Relaxed surfaces of Fe2TiGa (Fm-3m)

Miller indices refer to the conventional cell with roughly a = 5.9 Å. A slab's termination, or an adsorbate's site, needn't be the most stable one. Unless it was free, the lattice is the bulk crystal's, which may come from another functional.

A (311) slab (12 Fe, 6 Ga and 6 Ti atoms, net moment 22.9 μB), relaxed in r2SCAN with the first 10 atoms held:
24
Lattice="4.2156 0 0 -2.1078 6.9908 0 0 0 25.0359" pbc="T T F"
Fe 2.108 3.178 10.496
Ti 2.108 0.636 10.945
Fe 0 5.084 11.394
Ga 0 2.542 11.844
Fe 0 0 12.293
Ti 2.108 4.449 12.743
Fe 2.108 1.907 13.192
Ga 0 6.355 13.641
Fe 0 3.813 14.091
Ti 0 1.271 14.54
Ti 0 0.19 7.518
Fe 2.108 4.641 7.763
Ga 2.108 1.955 8.309
Fe 0 6.31 8.618
Ti 0 3.792 9.145
Fe 0 1.258 9.61
Ga 2.108 5.743 10.09
Fe 2.108 5.671 14.94
Ga 2.108 3.14 15.307
Fe 2.108 0.775 16.174
Ti 0 5.004 16.322
Fe 0 2.41 16.832
Ga 2.108 6.79 17.15
Fe 2.108 3.827 17.629
